Relaxed structures: Fm-3m K2S(110) on P21/c As2Se3(010)

4 cells of K2S(110) on 3 of As2Se3(010), with [1-11] along [201]; the film is strained by +1.5% and +0.5% in the plane and −0.8% along its normal. The learned potential PET-MAD placed the film on the substrate, for up to three pairs of terminations. DFT then relaxed up to 6 Å on each side of the interface, with the rest of the substrate held and the rest of the film rigid, and the same atoms of each slab alone.

The interface (60 As, 56 K, 28 S and 90 Se atoms), relaxed in r2SCAN+rVV10:
234
Lattice="-4.4156 12.1222 0 -12.9189 0 0 0 0 56" pbc="T T F"
Se -14.912 10.37 7.522
Se -10.605 10.37 7.522
Se -6.299 10.37 7.522
Se -10.54 4.961 7.678
Se -6.233 4.961 7.678
Se -1.927 4.961 7.678
As -13.372 12.05 8.372
As -9.066 12.05 8.372
As -4.759 12.05 8.372
As -13.285 3.297 8.514
As -8.979 3.297 8.514
As -4.673 3.297 8.514
Se -12.588 7.639 8.571
Se -8.281 7.639 8.571
Se -3.975 7.639 8.571
Se -10.387 1.573 9.511
Se -6.081 1.573 9.511
Se -1.774 1.573 9.511
As -15.48 9.346 9.606
As -11.174 9.346 9.606
As -6.867 9.346 9.606
As -11.174 6.024 9.724
As -6.867 6.024 9.724
As -2.561 6.024 9.724
Se -12.748 11.004 10.43
Se -8.441 11.004 10.43
Se -4.135 11.004 10.43
Se -12.702 4.325 10.607
Se -8.396 4.325 10.607
Se -4.09 4.325 10.607
Se -13.102 7.921 12.507
Se -8.796 7.921 12.507
Se -4.489 7.921 12.507
Se -13.048 1.185 12.791
Se -8.742 1.185 12.791
Se -4.435 1.185 12.791
As -14.61 6.195 13.354
As -10.304 6.195 13.354
As -5.997 6.195 13.354
As -10.311 2.859 13.572
As -6.005 2.859 13.572
As -1.698 2.859 13.572
Se -15.42 10.65 13.619
Se -11.113 10.65 13.619
Se -6.807 10.65 13.619
Se -13.212 4.589 14.579
Se -8.906 4.589 14.579
Se -4.599 4.589 14.579
As -12.519 8.92 14.625
As -8.212 8.92 14.625
As -3.906 8.92 14.625
As -12.402 0.134 14.844
As -8.096 0.134 14.844
As -3.79 0.134 14.844
Se -15.256 7.246 15.406
Se -10.949 7.246 15.406
Se -6.643 7.246 15.406
Se -10.894 1.86 15.691
Se -6.588 1.86 15.691
Se -2.281 1.86 15.691
Se -15.053 10.262 17.497
Se -10.747 10.262 17.497
Se -6.441 10.262 17.497
Se -10.692 4.877 17.782
Se -6.385 4.877 17.782
Se -2.079 4.877 17.782
As -13.545 11.988 18.345
As -9.239 11.988 18.345
As -4.932 11.988 18.345
As -13.428 3.203 18.563
As -9.122 3.203 18.563
As -4.816 3.203 18.563
Se -12.735 7.533 18.61
Se -8.429 7.533 18.61
Se -4.123 7.533 18.61
Se -10.527 1.472 19.57
Se -6.221 1.472 19.57
Se -1.915 1.472 19.57
As -15.636 9.264 19.616
As -11.33 9.264 19.616
As -7.024 9.264 19.616
As -11.337 5.927 19.835
As -7.031 5.927 19.835
As -2.725 5.927 19.835
Se -12.899 10.938 20.398
Se -8.593 10.938 20.398
Se -4.287 10.938 20.398
Se -12.845 4.201 20.682
Se -8.539 4.201 20.682
Se -4.233 4.201 20.682
Se -13.102 7.921 22.488
Se -8.796 7.921 22.488
Se -4.489 7.921 22.488
Se -13.048 1.185 22.773
Se -8.742 1.185 22.773
Se -4.435 1.185 22.773
As -14.61 6.195 23.336
As -10.304 6.195 23.336
As -5.997 6.195 23.336
As -10.311 2.859 23.554
As -6.005 2.859 23.554
As -1.698 2.859 23.554
Se -15.42 10.65 23.601
Se -11.113 10.65 23.601
Se -6.807 10.65 23.601
Se -13.212 4.589 24.561
Se -8.906 4.589 24.561
Se -4.599 4.589 24.561
As -12.519 8.92 24.608
As -8.212 8.92 24.608
As -3.906 8.92 24.608
As -12.402 0.134 24.826
As -8.096 0.134 24.826
As -3.79 0.134 24.826
Se -15.256 7.246 25.389
Se -10.949 7.246 25.389
Se -6.643 7.246 25.389
Se -10.894 1.86 25.673
Se -6.588 1.86 25.673
Se -2.281 1.86 25.673
Se -14.719 10.142 27.596
Se -6.338 10.122 27.629
Se -10.679 10.291 27.636
Se -14.698 4.94 27.654
Se -10.416 4.924 27.801
Se -6.387 5.036 27.928
As -4.782 11.9 28.228
As -4.844 3.3 28.267
As -9.204 11.939 28.263
As -13.204 3.17 28.394
As -13.155 11.855 28.433
As -8.817 3.221 28.53
Se -4.029 7.496 28.733
Se -12.496 7.598 29.066
Se -1.731 1.461 29.37
Se -8.276 7.553 29.423
Se -10.269 1.466 29.487
Se -6.118 1.531 29.459
As -15.51 9.239 29.665
As -2.506 5.823 29.757
As -11.138 5.818 29.876
As -6.799 9.405 29.878
Se -3.866 3.934 30.414
As -6.73 5.845 30.411
Se -16.896 11.117 30.367
As -11.155 9.184 30.462
Se -8.369 11.153 30.502
Se -12.741 4.117 30.55
Se -12.789 10.963 30.641
Se -8.335 4.058 30.772
K -8.941 1.235 32.625
S -11.48 8.647 32.701
K -1.769 0.155 32.806
K -5.769 2.816 32.836
K -8.25 8.884 32.901
K -10.179 5.754 32.956
K -3.816 5.966 33.044
K -14.659 9.418 33.005
S -7.025 6.016 33.071
K -12.726 2.811 33.407
S -11.556 0.007 33.468
S -2.821 3.062 33.515
K -10.563 10.658 35.341
S -7.169 1.505 35.495
S -7.354 10.481 35.512
K -8.127 4.484 35.624
S -11.345 4.566 35.622
K -12.553 7.495 35.561
K -6.037 7.58 35.619
S -2.813 7.615 35.571
K -3.946 1.394 35.731
K -4.141 10.534 35.718
K -10.311 1.503 35.804
K -1.709 4.636 35.793
K -12.532 2.997 38.192
K -6.059 3.017 38.191
S -2.834 3.009 38.193
K -10.392 6.047 38.191
S -7.168 6.039 38.193
K -3.947 6.027 38.192
K -14.726 9.078 38.191
S -11.502 9.07 38.193
K -8.28 9.058 38.192
S -15.835 12.1 38.193
K -12.614 12.088 38.192
K -6.141 12.108 38.191
K -10.351 1.501 40.776
S -7.127 1.493 40.778
K -3.906 1.482 40.776
S -11.461 4.524 40.778
K -8.239 4.512 40.776
K -1.766 4.532 40.776
K -12.573 7.543 40.776
K -6.1 7.562 40.776
S -2.876 7.554 40.778
K -10.433 10.593 40.776
S -7.209 10.585 40.778
K -3.987 10.573 40.776
K -12.532 2.997 43.36
K -6.059 3.017 43.36
S -2.834 3.009 43.362
K -10.392 6.047 43.36
S -7.168 6.039 43.362
K -3.947 6.027 43.36
K -14.726 9.078 43.36
S -11.502 9.07 43.362
K -8.28 9.058 43.36
S -15.835 12.1 43.362
K -12.614 12.088 43.36
K -6.141 12.108 43.36
K -10.337 1.522 45.888
K -3.917 1.465 45.884
K -8.251 4.495 45.884
K -1.751 4.552 45.888
K -12.584 7.526 45.884
K -6.085 7.583 45.888
K -10.418 10.614 45.888
K -3.999 10.556 45.884
S -7.13 1.495 46.003
S -11.464 4.525 46.003
S -2.878 7.556 46.003
S -7.212 10.586 46.003
S -2.833 3.005 48.325
S -7.167 6.035 48.325
S -11.5 9.066 48.325
S -15.834 12.096 48.325
K -1.644 0.1 48.485
K -12.608 2.881 48.484
K -5.978 3.13 48.485
K -4.023 5.912 48.484
K -10.312 6.161 48.485
K -8.357 8.942 48.484
K -14.645 9.191 48.485
K -12.69 11.973 48.484

The strained slab of Fm-3m K2S(110) alone (56 K and 28 S atoms), relaxed in r2SCAN+rVV10:
84
Lattice="-4.4156 12.1222 0 -12.9189 0 0 0 0 28.8" pbc="T T F"
K -1.597 0.104 6.723
K -12.588 2.905 6.686
K -5.952 3.122 6.707
K -4.011 5.906 6.712
K -10.294 6.174 6.718
K -8.323 8.942 6.69
K -14.618 9.21 6.688
K -12.647 11.998 6.691
S -2.809 3.007 6.86
S -7.15 6.027 6.874
S -11.472 9.082 6.857
S -15.79 12.119 6.867
S -7.095 1.501 9.192
S -11.449 4.531 9.186
S -2.858 7.549 9.179
S -7.182 10.589 9.188
K -10.293 1.541 9.31
K -3.898 1.466 9.301
K -8.249 4.477 9.312
K -1.731 4.556 9.296
K -12.575 7.545 9.286
K -6.056 7.58 9.297
K -3.97 10.548 9.298
K -10.386 10.619 9.303
K -12.516 2.996 11.82
K -6.043 3.016 11.82
S -2.819 3.008 11.822
K -10.377 6.046 11.82
S -7.153 6.039 11.822
K -3.931 6.027 11.82
K -14.711 9.077 11.82
S -11.486 9.069 11.822
K -8.264 9.057 11.82
S -15.82 12.1 11.822
K -12.598 12.088 11.82
K -6.125 12.107 11.82
K -10.336 1.501 14.404
S -7.112 1.493 14.406
K -3.89 1.481 14.404
S -11.445 4.523 14.406
K -8.223 4.511 14.404
K -1.751 4.531 14.404
K -12.557 7.542 14.404
K -6.084 7.562 14.404
S -2.86 7.554 14.406
K -10.418 10.592 14.404
S -7.194 10.584 14.406
K -3.972 10.573 14.404
K -12.516 2.996 16.989
K -6.043 3.016 16.988
S -2.819 3.008 16.99
K -10.377 6.046 16.988
S -7.153 6.039 16.99
K -3.931 6.027 16.989
K -14.711 9.077 16.988
S -11.486 9.069 16.99
K -8.264 9.057 16.989
S -15.82 12.1 16.99
K -12.598 12.088 16.989
K -6.125 12.107 16.988
K -10.321 1.521 19.516
K -3.901 1.464 19.512
K -8.235 4.495 19.512
K -1.736 4.552 19.516
K -12.569 7.525 19.512
K -6.069 7.582 19.516
K -10.403 10.613 19.516
K -3.984 10.556 19.512
S -7.115 1.494 19.631
S -11.448 4.525 19.631
S -2.863 7.555 19.631
S -7.197 10.586 19.631
S -2.818 3.004 21.953
S -7.151 6.035 21.953
S -11.485 9.065 21.953
S -15.818 12.096 21.953
K -1.629 0.099 22.113
K -12.593 2.881 22.112
K -5.962 3.13 22.113
K -4.007 5.911 22.112
K -10.296 6.16 22.113
K -8.341 8.942 22.112
K -14.63 9.191 22.113
K -12.675 11.972 22.112
